Relaxed crystal structures

MoMn2B4 (Immm), relaxed in revTPSS:
{"group": "Immm", "cell": {"a": 3.052, "b": 12.791, "c": 2.995}, "sites": [["Mo", "2c", 0.5, 0.5, 0], ["Mn", "4g", 0, 0.1865, 0], ["B", "4g", 0, 0.3522, 0], ["B", "4h", 0, 0.4281, 0.5]]}
